Relaxed structures from a DFT study of As on N's site in GaAl7N8 (Cm)

They can include metastable forms and reference structures, such as a clean host or a free molecule. Learned potentials proposed many of the starting structures, and made any amorphous part.

A periodic cell (Al28AsGa4N31), relaxed in r2SCAN:
64
Lattice="-5.0094 -6.2314 -5.3961 5.0094 -6.2314 5.3961 -5.0098 -6.2314 5.3975" pbc="T T T"
Al -5.029 -7.814 -2.725
Al -2.624 -6.232 -2.115
N -4.495 -6.232 -1.865
N -4.379 -9.333 -1.837
Al -2.49 -9.333 -1.795
Al -2.49 -3.129 -1.793
Ga -5.036 -9.376 -0.021
N -1.91 -9.427 0.018
N -6.96 -9.329 -0.011
Al -0.001 -9.332 0.015
Al -4.939 -6.231 0.01
As -1.921 -6.231 -0.01
Al -0.002 -3.129 0.014
N -1.91 -3.035 0.019
Al -7.521 -10.882 0.841
Al -2.514 -10.954 0.9
N -4.401 -10.947 0.907
N 0.613 -10.874 0.904
N 0.613 -1.588 0.902
N 0.706 -7.864 0.957
N -4.475 -7.816 0.963
N 0.706 -4.598 0.955
Al -2.615 -8.044 1.057
Al -2.616 -4.418 1.057
N -6.91 -14.051 2.607
N -6.911 -10.874 2.608
Al -5.008 -14 2.689
N -1.9 -14.035 2.683
Al -5.009 -10.925 2.689
N -1.901 -10.889 2.683
Al -0.02 -10.881 2.673
Al -5.04 -7.797 2.746
Al 0.007 -7.804 2.701
Al 0.006 -4.658 2.698
N -1.904 -7.853 2.775
N -1.904 -4.609 2.775
N -4.283 -12.462 3.5
N -4.436 -15.553 3.608
Al -2.533 -15.531 3.63
Al -2.41 -12.462 3.576
N -4.437 -9.372 3.608
Al -2.534 -9.394 3.63
N 0.629 -9.362 3.561
N -4.384 -6.231 3.553
Al -2.491 -6.231 3.575
N 0.57 -6.23 3.584
Al 2.477 -6.231 3.601
Ga -4.691 -12.463 5.394
N -1.872 -12.463 5.409
N -1.951 -9.363 5.385
Ga -0.026 -9.318 5.377
N -1.916 -6.23 5.38
Al -0.013 -6.231 5.384
N 3.058 -6.231 5.385
Al -2.511 -7.811 6.236
Al -2.431 -14.031 6.337
Al -2.431 -10.894 6.336
N 0.608 -7.746 6.303
Al 2.495 -7.739 6.296
N 0.534 -10.88 6.36
N -1.904 -14.014 8.139
N -1.904 -10.911 8.138
Al -0.03 -10.896 8.143
Ga -0.005 -12.462 10.785

A periodic cell (Al28AsGa4N31, charge +2, atomic moments summing to 1.4 μB), relaxed in r2SCAN:
64
Lattice="-5.0094 -6.2314 -5.3961 5.0094 -6.2314 5.3961 -5.0098 -6.2314 5.3975" pbc="T T T"
Al -5.028 -7.821 -2.727
Al -2.631 -6.231 -2.192
N -4.382 -9.336 -1.841
Al -2.5 -9.334 -1.81
N -4.481 -6.231 -1.847
Al -2.5 -3.128 -1.81
N -6.921 -12.462 0.003
Ga -5.026 -9.371 -0.031
N -1.906 -9.372 0.009
N -6.955 -9.319 0
Al -5.004 -6.231 -0.006
As -1.896 -6.233 -0.037
N -1.907 -3.09 0.008
Al -7.519 -10.879 0.838
Al -2.515 -10.95 0.895
N -4.395 -10.936 0.903
N 0.613 -10.874 0.904
N 0.662 -7.853 0.949
N -4.449 -7.779 0.945
N 0.661 -4.61 0.949
N 0.612 -1.59 0.904
Al -2.635 -8.097 1.139
Al -2.635 -4.364 1.14
N -6.91 -14.055 2.613
N -6.91 -10.87 2.613
Al -5.012 -14.023 2.672
N -1.905 -14.034 2.679
Al -5.013 -10.903 2.673
N -1.905 -10.889 2.678
Al -0.02 -10.873 2.669
Al 0.003 -7.796 2.72
Al 0.003 -4.666 2.721
Al -5.037 -7.784 2.752
N -1.901 -7.843 2.795
N -1.901 -4.62 2.795
N -4.326 -12.463 3.497
Al -2.421 -12.462 3.545
N -4.431 -15.56 3.601
Al -2.529 -15.526 3.643
N -4.431 -9.364 3.601
Al -2.53 -9.399 3.645
N 0.627 -9.358 3.555
N -4.383 -6.231 3.559
Al -2.497 -6.231 3.61
N 0.576 -6.231 3.589
Al 2.478 -6.231 3.6
Al -5.003 -15.578 5.399
Ga -4.52 -12.463 5.383
N -1.934 -12.462 5.401
N -1.946 -9.374 5.398
Al -5.003 -9.347 5.399
Ga -0.018 -9.322 5.365
Ga -5.01 -6.232 5.392
Al -0.01 -6.23 5.388
N 3.064 -6.231 5.381
Al -2.51 -7.814 6.234
Al -2.438 -14.043 6.349
Al -2.438 -10.882 6.349
N 0.56 -10.914 6.341
N 0.614 -7.757 6.298
Al 2.494 -7.743 6.292
N -1.904 -14.014 8.132
N -1.904 -10.91 8.132
Al -0.028 -10.909 8.148

A periodic cell (Al28AsGa4N31, charge +4), relaxed in r2SCAN:
64
Lattice="-5.0094 -6.2314 -5.3961 5.0094 -6.2314 5.3961 -5.0098 -6.2314 5.3975" pbc="T T T"
Al -4.997 -7.818 -2.73
Al -2.569 -6.248 -2.126
Al -2.536 -9.317 -1.856
N -4.405 -9.346 -1.842
N -4.408 -6.234 -1.791
Ga -5.085 -9.36 -0.053
Ga -0.011 -12.457 0.007
N -6.916 -12.428 0.029
Al -5.016 -12.441 0.003
N -1.957 -12.431 -0.001
N -7.041 -9.32 -0.005
N -1.916 -9.13 -0.005
As -1.405 -7.124 0.044
N -1.91 -3.142 -0.001
Al -0.005 -3.098 0.004
Al -7.531 -10.89 0.882
N -4.387 -10.875 0.891
Al -2.522 -10.945 0.932
N 0.6 -10.859 0.924
N 0.359 -7.716 0.873
N 0.651 -4.585 0.948
N 0.614 -1.575 0.899
N -4.609 -7.765 0.977
Al -2.603 -4.472 1.064
Al -2.888 -8.134 1.392
N -6.912 -14.048 2.609
N -1.864 -14.051 2.661
Al -5 -14.01 2.651
N -6.904 -10.89 2.683
Al -5.005 -10.876 2.664
N -1.869 -10.862 2.679
Al 0.009 -10.863 2.696
N -1.916 -4.674 2.736
Al -0.02 -4.678 2.709
Al -5.135 -7.761 2.811
Al -0.069 -7.773 2.788
N -1.949 -7.855 2.914
Al -2.379 -12.47 3.442
N -4.263 -12.435 3.403
N 0.613 -9.336 3.549
N -4.427 -15.554 3.574
Al -2.53 -15.547 3.588
Al 2.478 -9.364 3.606
N -4.431 -9.344 3.594
N -4.412 -6.224 3.574
N 0.553 -6.215 3.598
Al 2.436 -6.208 3.621
Al -2.523 -9.421 3.72
Al -2.526 -6.224 3.655
Ga -4.181 -12.296 5.252
Al -4.94 -15.625 5.353
N -2.02 -12.431 5.385
Al -0.012 -12.45 5.395
N -1.922 -9.362 5.447
Ga 0.004 -9.317 5.381
Al -2.511 -7.784 6.228
Al -2.363 -14.027 6.341
N 0.591 -10.949 6.317
Al 2.502 -7.77 6.281
N 0.626 -7.746 6.287
Al -2.434 -10.816 6.413
N -1.996 -14.006 8.14
Al -0.012 -10.909 8.131
N -1.896 -10.899 8.17

A periodic cell (Al28AsGa4N31, charge -2), relaxed in r2SCAN:
64
Lattice="-5.0094 -6.2314 -5.3961 5.0094 -6.2314 5.3961 -5.0098 -6.2314 5.3975" pbc="T T T"
Al -4.984 -7.792 -2.717
Al -2.577 -6.21 -2.066
N -4.441 -6.214 -1.859
N -4.348 -9.334 -1.848
Al -2.467 -9.342 -1.77
Al -2.463 -3.128 -1.828
Ga -5.082 -9.374 -0.064
N -7.011 -9.327 -0.105
N -1.79 -3.026 -0.125
Al -4.965 -6.256 -0.011
N -1.93 -9.432 0.051
Al -0.029 -9.339 0.051
As -1.974 -6.105 0.075
Al -7.542 -10.871 0.79
Al -2.523 -10.986 0.907
N -4.412 -10.932 0.886
N 0.593 -10.889 0.913
N -4.482 -7.831 0.938
N 0.747 -4.601 0.946
N 0.652 -1.596 0.906
Al -2.614 -8.016 1.038
N 0.68 -7.86 0.964
Al -2.69 -4.179 1.186
N -6.914 -14.042 2.642
N -6.904 -10.873 2.559
Al -5.007 -14.021 2.685
Al -5.006 -10.92 2.666
N -1.895 -10.88 2.693
Al -0.011 -10.888 2.687
Al -5.037 -7.801 2.721
Al 0.013 -7.799 2.711
Al 0.046 -4.682 2.695
N -1.795 -13.912 2.756
N -1.895 -7.86 2.769
N -1.794 -4.712 2.841
Al -2.597 -15.525 3.393
N -4.305 -12.46 3.503
Al -2.423 -12.437 3.598
N -4.392 -9.372 3.569
Al -2.508 -9.387 3.631
N 0.643 -9.36 3.563
N 0.614 -6.251 3.591
Al 2.501 -6.27 3.635
N -4.387 -6.242 3.557
Al -2.479 -6.244 3.58
N -4.543 -15.551 3.675
Ga -4.744 -12.455 5.402
N -1.892 -12.468 5.406
Al -4.966 -9.363 5.383
N -1.937 -9.361 5.391
Ga 0.01 -9.32 5.414
N 3.026 -6.306 5.44
Ga 4.969 -6.266 5.403
N -1.935 -6.235 5.385
Al -0.038 -6.202 5.36
Al -2.458 -14.044 6.283
Al -2.391 -10.905 6.349
N 0.437 -10.949 6.338
Al -2.482 -7.808 6.255
N 0.519 -7.679 6.286
Al 2.434 -7.942 6.421
N -1.899 -14.015 8.081
Al -0.024 -10.888 8.14
N -1.906 -10.93 8.171

A periodic cell (Al28AsGa4N31, charge -1, atomic moments summing to 0.4 μB), relaxed in r2SCAN:
64
Lattice="-5.0094 -6.2314 -5.3961 5.0094 -6.2314 5.3961 -5.0098 -6.2314 5.3975" pbc="T T T"
Al -5.024 -7.812 -2.72
Al -2.599 -6.246 -2.087
N -4.469 -6.242 -1.865
N -4.372 -9.335 -1.837
Al -2.474 -9.337 -1.817
Al -2.479 -3.125 -1.784
N -1.842 -9.441 -0.068
N -1.973 -12.423 0.022
Ga -0.026 -12.446 -0.002
Ga -5.026 -9.377 -0.007
N -6.959 -9.336 -0.01
Al -4.949 -6.225 -0.002
Al -0.014 -3.13 0.027
N -1.92 -3.039 0.032
As -1.963 -6.333 0.05
N -4.444 -10.978 0.898
Al -7.51 -10.887 0.854
N 0.631 -10.872 0.903
N 0.601 -1.583 0.903
Al -2.543 -10.853 0.958
N 0.727 -7.864 0.951
N -4.529 -7.785 0.95
N 0.69 -4.605 0.954
Al -2.612 -4.441 1.043
Al -2.668 -8.225 1.155
N -6.907 -14.054 2.579
N -6.911 -10.882 2.629
Al -5.008 -14.005 2.677
N -1.897 -14.04 2.686
N -1.846 -10.959 2.72
Al -5.009 -10.918 2.688
Al 0.004 -10.893 2.676
Al -5.04 -7.803 2.743
Al 0.031 -7.791 2.698
Al 0.012 -4.663 2.701
N -1.837 -7.793 2.82
N -1.897 -4.606 2.769
N -4.299 -12.466 3.503
Al -2.563 -9.393 3.505
N -4.413 -15.555 3.586
Al -2.522 -15.537 3.626
Al -2.42 -12.479 3.589
N -4.487 -9.375 3.638
N 0.647 -9.361 3.555
N -4.387 -6.227 3.555
Al -2.484 -6.222 3.577
N 0.596 -6.219 3.59
Al 2.491 -6.209 3.619
N -1.981 -9.366 5.327
Al -4.987 -15.564 5.395
Ga -4.732 -12.471 5.397
N -1.88 -12.463 5.406
Ga -0.051 -9.321 5.355
N -1.924 -6.228 5.382
Al -0.024 -6.245 5.373
Al -2.523 -7.818 6.208
Al -2.413 -14.027 6.341
Al -2.446 -10.889 6.302
N 0.532 -10.874 6.343
N 0.601 -7.756 6.292
Al 2.489 -7.729 6.298
N -1.899 -10.913 8.101
Al -0.026 -10.895 8.126
N -1.907 -14.003 8.155

A periodic cell (Al28AsGa4N31, charge +1, atomic moments summing to 0.7 μB), relaxed in r2SCAN:
64
Lattice="-5.0094 -6.2314 -5.3961 5.0094 -6.2314 5.3961 -5.0098 -6.2314 5.3975" pbc="T T T"
Al -5.026 -7.816 -2.721
Al -2.608 -6.232 -2.149
N -4.38 -9.335 -1.838
Al -2.492 -9.34 -1.797
N -4.474 -6.231 -1.844
Al -2.492 -3.123 -1.798
Ga -5.028 -9.374 -0.022
N -1.908 -9.434 0.011
Al -0.008 -9.352 0.006
N -6.961 -9.321 -0.004
Al -4.983 -6.233 0.006
As -1.943 -6.233 -0.013
Al -0.005 -3.108 0.006
N -1.906 -3.028 0.011
Al -7.52 -10.881 0.839
Al -2.515 -10.959 0.896
N -4.401 -10.946 0.908
N 0.614 -10.876 0.908
N 0.663 -7.853 0.946
N -4.453 -7.796 0.949
N 0.615 -1.585 0.908
N 0.67 -4.601 0.95
Al -2.6 -8.083 1.077
Al -2.589 -4.38 1.078
N -6.911 -14.058 2.608
N -6.912 -10.868 2.609
Al -5.017 -14.019 2.68
N -1.905 -14.027 2.687
Al -5.017 -10.906 2.68
N -1.905 -10.899 2.687
Al -0.017 -10.878 2.675
Al -5.031 -7.791 2.742
Al -0.003 -7.8 2.715
Al 0 -4.661 2.716
N -1.905 -7.853 2.783
N -1.903 -4.609 2.785
N -4.33 -12.462 3.51
N -4.435 -15.559 3.605
Al -2.532 -15.529 3.636
Al -2.425 -12.463 3.564
N -4.434 -9.367 3.606
Al -2.531 -9.396 3.635
N 0.629 -9.357 3.556
N -4.383 -6.232 3.556
Al -2.493 -6.232 3.587
N 0.576 -6.231 3.586
Al 2.483 -6.231 3.601
Ga -4.584 -12.455 5.395
N -1.916 -12.461 5.408
N -1.947 -9.372 5.391
Ga -0.014 -9.322 5.373
N -1.914 -6.231 5.387
Al -0.014 -6.232 5.386
N 3.059 -6.231 5.383
Al -2.509 -7.813 6.235
Al -2.442 -14.04 6.343
Al -2.439 -10.882 6.344
N 0.567 -10.902 6.342
N 0.609 -7.749 6.304
Al 2.495 -7.735 6.292
N -1.903 -14.013 8.126
N -1.899 -10.912 8.126
Al -0.018 -10.905 8.137
Ga -0.005 -12.462 10.787

A periodic cell (Al28AsGa4N31, charge +3, atomic moments summing to 2 μB), relaxed in r2SCAN:
64
Lattice="-5.0094 -6.2314 -5.3961 5.0094 -6.2314 5.3961 -5.0098 -6.2314 5.3975" pbc="T T T"
Al -5.038 -7.833 -2.72
Al -2.685 -6.231 -2.245
Al -2.506 -9.351 -1.805
N -4.387 -9.342 -1.839
N -4.484 -6.231 -1.829
N -6.92 -12.462 0.002
Ga -5.031 -9.381 -0.034
N -1.901 -9.395 0.001
N -6.955 -9.331 -0.002
As -1.838 -6.231 -0.015
N -1.901 -3.068 0.001
Al -7.518 -10.885 0.84
Al -2.518 -10.964 0.897
N -4.398 -10.936 0.909
N 0.619 -10.879 0.919
N 0.664 -7.86 0.946
N -4.454 -7.779 0.938
N 0.664 -4.602 0.946
N 0.619 -1.583 0.919
Al -2.663 -8.156 1.121
Al -2.663 -4.306 1.121
N -6.909 -14.042 2.653
Al -5.002 -14.025 2.683
N -1.908 -14.038 2.681
N -6.909 -10.882 2.653
Al -5.002 -10.899 2.683
N -1.908 -10.887 2.681
Al -0.028 -10.861 2.676
Al 0.01 -7.792 2.716
Al 0.009 -4.67 2.716
Al -5.037 -7.78 2.754
N -1.901 -7.825 2.752
N -1.901 -4.637 2.753
N -4.331 -12.462 3.504
Al -2.417 -12.462 3.546
N -4.426 -15.567 3.6
Al -2.53 -15.534 3.64
N -4.426 -9.358 3.601
Al -2.53 -9.391 3.64
N 0.623 -9.352 3.557
Al 2.503 -9.343 3.592
N -4.384 -6.231 3.563
Al -2.504 -6.231 3.605
N 0.577 -6.231 3.588
Al 2.479 -6.231 3.595
Al -4.998 -15.589 5.399
Ga -4.456 -12.463 5.391
N -1.945 -12.462 5.404
Al -0.01 -12.463 5.4
N -1.946 -9.362 5.395
Al -4.998 -9.336 5.399
Ga -0.022 -9.313 5.362
Ga -5.009 -6.231 5.395
Al -0.008 -6.231 5.387
N 3.066 -6.231 5.377
Al -2.509 -7.808 6.237
Al -2.433 -14.052 6.348
Al -2.433 -10.873 6.348
N 0.555 -10.915 6.335
N 0.611 -7.757 6.305
Al 2.492 -7.73 6.293
N -1.903 -14.016 8.127
N -1.903 -10.909 8.127
Al -0.028 -10.913 8.15

A periodic cell (Al28AsGa4N31, charge +6), relaxed in r2SCAN:
64
Lattice="-5.0094 -6.2314 -5.3961 5.0094 -6.2314 5.3961 -5.0098 -6.2314 5.3975" pbc="T T T"
Al -5.008 -7.787 -2.764
Al -2.619 -6.204 -2.095
N -4.389 -9.325 -1.913
Al -2.523 -9.287 -1.818
N -4.433 -6.214 -1.805
Ga -5.176 -9.424 -0.24
N -1.857 -3.116 -0.05
Ga -9.987 -12.451 0
N -6.884 -12.417 -0.016
Al -4.982 -12.41 0.001
N -7.074 -9.342 -0.048
N -2.009 -9.217 0.095
As -1.657 -7.465 0.743
Al -2.368 -11.022 0.879
Al -7.549 -10.893 0.867
N 0.588 -10.857 0.93
N -4.299 -10.751 0.943
N -4.797 -7.795 0.949
N 0.197 -7.728 0.882
N 0.674 -4.576 0.891
N 0.652 -1.566 0.876
Al -2.57 -4.428 1.012
Al -3.53 -8.998 1.579
N -1.986 -7.802 2.579
Al 0.005 -4.646 2.638
N -6.893 -13.98 2.714
Al -4.995 -13.984 2.679
N -1.875 -14.017 2.652
N -6.914 -10.871 2.679
Al -5.042 -10.92 2.72
Al 0.01 -10.856 2.697
N -1.883 -10.847 2.67
N -1.888 -4.647 2.679
Al 0.092 -7.759 2.789
Al -5.163 -7.634 2.865
N -4.316 -9.275 3.441
Al -2.555 -15.528 3.544
Al -2.424 -12.456 3.481
N -4.331 -12.434 3.498
N -4.439 -15.533 3.571
N 0.599 -9.329 3.57
Al 2.477 -9.334 3.588
N -4.378 -6.16 3.574
Al -2.511 -6.169 3.59
N 0.563 -6.167 3.591
Al 2.45 -6.165 3.587
Al -2.378 -9.39 3.722
N 3.094 -6.246 5.34
Al -4.904 -15.617 5.351
Ga -4.231 -12.401 5.353
N -2.007 -12.406 5.379
Al 0.013 -12.406 5.37
Al -4.956 -9.313 5.36
N -1.885 -9.294 5.446
Ga 0.042 -9.281 5.417
Al -1.903 -14.025 6.315
N 0.625 -10.924 6.307
Al 2.529 -7.767 6.263
Al -2.475 -7.737 6.281
N 0.646 -7.694 6.31
Al -2.433 -10.793 6.381
N -2.007 -13.977 8.142
Al -0.006 -10.866 8.114
N -1.888 -10.853 8.152

A periodic cell (Al28AsGa4N31, charge +5, atomic moments summing to 0.6 μB), relaxed in r2SCAN:
64
Lattice="-5.0094 -6.2314 -5.3961 5.0094 -6.2314 5.3961 -5.0098 -6.2314 5.3975" pbc="T T T"
Al -4.997 -7.794 -2.752
Al -2.552 -6.229 -2.058
N -4.398 -9.339 -1.9
Al -2.533 -9.308 -1.853
N -4.401 -6.22 -1.802
Ga -5.115 -9.432 -0.176
N -6.895 -12.418 0.004
Al -4.996 -12.423 -0.005
N -7.038 -9.344 -0.033
N -2.017 -9.175 0.043
N -1.874 -3.124 -0.039
As -1.639 -7.28 0.325
N 0.131 -7.681 0.84
Al -2.443 -11.007 0.907
Al -7.542 -10.891 0.879
N -4.318 -10.8 0.923
N 0.59 -10.836 0.924
N 0.673 -4.582 0.903
N 0.635 -1.564 0.879
N -4.777 -7.777 0.967
Al -2.581 -4.435 1.035
Al -3.274 -8.687 1.581
N -6.893 -14.016 2.662
Al -4.992 -13.991 2.665
N -1.868 -14.034 2.658
N -6.902 -10.876 2.683
Al -5.013 -10.886 2.69
N -1.872 -10.863 2.681
Al 0.019 -10.861 2.695
N -1.902 -4.665 2.7
Al -0.011 -4.667 2.652
N -2.001 -7.863 2.772
Al -0.075 -7.766 2.76
Al -5.158 -7.67 2.895
Al -2.411 -12.468 3.467
N -4.313 -12.429 3.471
N -4.339 -9.289 3.486
N 0.593 -9.316 3.545
N -4.435 -15.535 3.58
Al -2.542 -15.542 3.57
Al 2.464 -9.342 3.584
N -4.39 -6.169 3.583
Al -2.515 -6.219 3.607
N 0.542 -6.2 3.578
Al 2.425 -6.195 3.597
Al -2.42 -9.42 3.765
Ga -4.192 -12.39 5.331
Ga -4.993 -18.668 5.404
Al -4.948 -15.6 5.356
N -2.004 -12.418 5.381
Al 0.023 -12.401 5.367
Al -4.972 -9.321 5.37
Ga 0.035 -9.284 5.396
N 3.077 -6.227 5.359
N -1.888 -9.326 5.48
Al -1.868 -14.032 6.327
N 0.617 -10.923 6.311
Al 2.528 -7.768 6.269
Al -2.489 -7.747 6.265
N 0.648 -7.71 6.299
Al -2.431 -10.809 6.403
Al -0.006 -10.877 8.124
N -1.991 -13.99 8.151
N -1.891 -10.885 8.164

A periodic cell (Al28AsGa4N31), relaxed in r2SCAN:
64
Lattice="-5.0094 -6.2314 -5.3961 5.0094 -6.2314 5.3961 -5.0098 -6.2314 5.3975" pbc="T T T"
Al -5.007 -7.773 -2.705
N -4.383 -9.346 -1.886
Al -2.513 -9.332 -1.848
Al -2.512 -6.209 -1.798
Al -2.484 -3.13 -1.793
N -4.422 -6.262 -1.709
N -6.861 -9.305 -0.034
Ga -4.927 -9.312 -0.048
N -1.982 -9.289 -0.039
N -1.962 -6.215 0.009
Ga -0.018 -6.182 -0.001
Al -0.003 -3.152 0.007
N -1.904 -3.124 0.014
Al -5.012 -6.251 0.065
Al -7.11 -10.913 0.898
N -4.395 -10.931 0.911
Al -2.449 -10.897 0.9
As 0.644 -10.899 0.913
N -4.389 -7.767 0.937
Al -2.522 -7.761 0.919
N 0.609 -7.75 0.902
Al -2.52 -4.666 0.915
N 0.619 -4.642 0.923
N 0.612 -1.659 0.912
N -6.921 -13.989 2.688
Al -5.022 -13.973 2.662
N -1.89 -14.011 2.698
Al -4.922 -10.903 2.733
Al -5.022 -7.823 2.674
N -1.889 -7.802 2.696
Al 0.004 -7.805 2.689
N -1.912 -4.666 2.706
Al -0.012 -4.67 2.686
N -6.8 -10.905 2.755
N -1.984 -10.898 2.765
Al -0.118 -10.906 2.995
N -4.421 -15.518 3.524
N -4.38 -6.278 3.484
N 0.595 -6.228 3.546
Al 2.474 -6.238 3.548
Al -2.507 -15.567 3.596
N -4.382 -12.475 3.575
Al -2.509 -12.488 3.625
N -4.415 -9.331 3.615
Al -2.533 -9.316 3.62
N 0.622 -9.32 3.64
Al -2.478 -6.238 3.597
Al -5.122 -15.337 5.248
Ga -5.124 -6.456 5.253
N -1.902 -12.461 5.418
N -1.957 -9.342 5.411
N -1.79 -6.279 5.36
Al 0.096 -6.256 5.354
N 2.964 -6.273 5.357
Ga -0.013 -9.323 5.457
Al -2.505 -14.032 6.289
Al -2.502 -10.905 6.306
N 0.603 -10.933 6.334
Al -2.507 -7.766 6.287
Al 2.494 -7.814 6.313
N 0.627 -7.748 6.326
N -1.911 -14.036 8.086
N -1.892 -10.905 8.1
Al 0.006 -10.903 8.114

A periodic cell (Al28AsGa4N31, charge +2, atomic moments summing to 1.4 μB), relaxed in r2SCAN:
64
Lattice="-5.0094 -6.2314 -5.3961 5.0094 -6.2314 5.3961 -5.0098 -6.2314 5.3975" pbc="T T T"
Al -5.021 -7.769 -2.696
N -4.394 -9.345 -1.888
Al -2.52 -9.343 -1.861
Al -2.511 -6.225 -1.783
Al -2.483 -3.117 -1.777
N -4.422 -6.267 -1.715
Ga -4.933 -9.275 -0.074
N -6.918 -9.324 -0.023
N -1.987 -9.325 -0.025
N -1.955 -6.228 0.015
Ga -0.021 -6.188 0.004
N -1.897 -3.113 0.02
Al -0.005 -3.138 0.01
Al -5.015 -6.248 0.068
Al -6.785 -10.915 0.933
N -4.521 -10.933 0.919
Al -2.533 -10.894 0.905
As 0.782 -10.879 0.926
N -4.395 -7.771 0.931
Al -2.521 -7.763 0.927
N 0.599 -7.815 0.905
Al -2.514 -4.666 0.912
N 0.618 -4.64 0.925
N 0.604 -1.584 0.913
N -6.92 -13.994 2.694
Al -5.022 -13.969 2.651
N -1.895 -14.017 2.702
N -1.957 -10.899 2.724
Al -5.026 -7.828 2.671
N -1.896 -7.798 2.699
Al -0.01 -7.809 2.697
N -1.915 -4.668 2.705
Al -0.023 -4.673 2.684
N -6.807 -10.907 2.786
Al -4.917 -10.903 2.802
Al -0.106 -10.907 3.055
N -4.428 -15.529 3.506
N -4.389 -6.264 3.479
N 0.591 -6.233 3.543
Al 2.471 -6.23 3.537
Al -2.52 -15.576 3.575
N -4.372 -12.482 3.586
Al -2.498 -12.498 3.625
N -4.403 -9.325 3.624
Al -2.521 -9.308 3.621
N 0.623 -9.317 3.633
Al -2.486 -6.231 3.581
Al -5.163 -15.315 5.174
Ga -5.158 -6.456 5.191
Al 0.089 -6.294 5.326
N -1.905 -12.467 5.415
N -1.959 -9.342 5.41
N -1.833 -6.27 5.366
N 2.968 -6.238 5.373
Ga -0.015 -9.33 5.461
Al -2.507 -14.024 6.302
Al -2.502 -10.908 6.302
N 0.608 -10.934 6.319
Al -2.502 -7.774 6.297
Al 2.497 -7.816 6.321
N 0.627 -7.748 6.314
N -1.912 -14.033 8.093
N -1.899 -10.906 8.093
Al -0.007 -10.901 8.082

A periodic cell (Al28AsGa4N31, charge +4), relaxed in r2SCAN:
64
Lattice="-5.0094 -6.2314 -5.3961 5.0094 -6.2314 5.3961 -5.0098 -6.2314 5.3975" pbc="T T T"
Al -5.047 -7.765 -2.711
N -4.462 -9.36 -1.911
Al -2.591 -9.374 -1.948
N -4.413 -6.256 -1.77
Al -2.506 -6.249 -1.795
Al -2.471 -3.136 -1.757
Ga -4.683 -9.306 -0.066
N -2.141 -9.334 -0.059
N -1.991 -12.449 -0.01
N -1.942 -6.273 0.013
N -1.877 -3.129 0.027
Al 0.009 -3.11 0.017
N -7.248 -9.502 0.06
N -4.566 -10.961 0.923
Al -2.527 -10.927 0.912
N 0.575 -8.087 0.925
N -4.447 -7.767 0.941
Al -2.514 -4.68 0.904
N 0.615 -4.668 0.916
N 0.612 -1.529 0.921
Al -6.586 -11.005 0.988
Al -2.554 -7.755 0.96
Al -5.009 -13.952 2.572
N -6.909 -14.019 2.697
N -1.907 -14.045 2.713
N -1.895 -10.904 2.688
Al -5.029 -7.815 2.717
N -1.911 -7.798 2.707
Al -0.039 -7.843 2.743
N -1.933 -4.69 2.697
Al -0.059 -4.705 2.666
N -6.782 -10.935 2.814
Al -4.904 -10.894 2.864
Al -0.046 -10.893 3.009
N -4.471 -15.518 3.402
Al -2.582 -15.608 3.523
N 0.602 -6.252 3.506
N -4.393 -6.225 3.526
Al 2.488 -6.241 3.544
N -4.351 -12.502 3.579
Al -2.477 -12.512 3.602
N -4.376 -9.319 3.633
Al -2.498 -9.32 3.626
Al -2.496 -6.23 3.6
N 0.629 -9.327 3.655
Al -5.401 -15.231 4.933
Ga -5.048 -12.385 5.349
Ga -5.102 -6.357 5.251
Al 0.085 -6.349 5.269
N -1.923 -12.511 5.401
Al -0.02 -12.482 5.424
N -1.96 -9.362 5.418
N -1.833 -6.277 5.377
Ga -0.015 -9.355 5.47
As -3.947 -16.364 6.253
Al -2.472 -14.022 6.336
N 0.61 -10.97 6.293
Al -2.504 -10.933 6.286
Al -2.498 -7.78 6.289
N 0.66 -7.754 6.264
Al 2.526 -7.825 6.309
Al -0.024 -10.914 8.042
N -1.91 -14.051 8.107
N -1.915 -10.927 8.073

A periodic cell (Al28AsGa4N31, charge +4, atomic moments summing to 1.3 μB), relaxed in r2SCAN:
64
Lattice="-5.0094 -6.2314 -5.3961 5.0094 -6.2314 5.3961 -5.0098 -6.2314 5.3975" pbc="T T T"
Al -5.042 -7.774 -2.705
N -4.431 -9.352 -1.892
Al -2.539 -9.361 -1.913
N -4.43 -6.243 -1.783
Al -2.521 -6.243 -1.802
Al -2.473 -3.121 -1.783
Al -0.305 -8.922 -0.278
Ga -4.686 -9.297 -0.064
N -1.98 -12.455 -0.003
N -2.08 -9.323 -0.031
N -1.974 -6.236 -0.004
Ga -0.043 -6.143 -0.006
N -1.89 -3.124 0.007
Al -0.001 -3.12 0.015
N -7.288 -9.524 0.092
Al -6.53 -11.031 0.949
N -4.555 -10.963 0.918
Al -2.517 -10.918 0.908
N -4.441 -7.761 0.931
N 0.546 -7.783 0.898
Al -2.551 -7.731 0.949
Al -2.522 -4.67 0.9
N 0.615 -4.628 0.923
N 0.615 -1.567 0.924
Al -5.022 -13.969 2.618
N -1.912 -14.053 2.728
N -6.915 -14.01 2.687
N -1.936 -10.909 2.692
Al -5.041 -7.816 2.694
N -1.91 -7.797 2.695
Al -0.03 -7.798 2.689
N -1.929 -4.682 2.702
Al -0.04 -4.691 2.675
N -6.821 -10.926 2.764
Al -4.902 -10.896 2.856
Al -0.109 -10.893 3.009
Al -2.581 -15.612 3.542
N -4.485 -15.547 3.523
N -4.387 -6.239 3.515
N 0.615 -6.24 3.525
Al 2.495 -6.235 3.54
N -4.377 -12.492 3.578
Al -2.502 -12.513 3.615
N -4.397 -9.315 3.624
Al -2.514 -9.311 3.613
N 0.632 -9.327 3.574
Al -2.481 -6.24 3.588
Ga -5.093 -6.431 5.24
Al 0.116 -6.377 5.275
N -1.921 -12.507 5.4
Al -0.028 -12.471 5.425
N -1.951 -9.367 5.395
Ga -0.014 -9.36 5.435
N -1.795 -6.315 5.357
As -3.878 -16.754 6.13
Al -2.562 -14.003 6.334
N 0.6 -10.952 6.305
Al -2.508 -10.927 6.285
Al -2.493 -7.801 6.287
N 0.662 -7.783 6.297
Al 2.528 -7.833 6.32
N -1.914 -14.04 8.09
N -1.913 -10.92 8.076
Al -0.033 -10.913 8.06
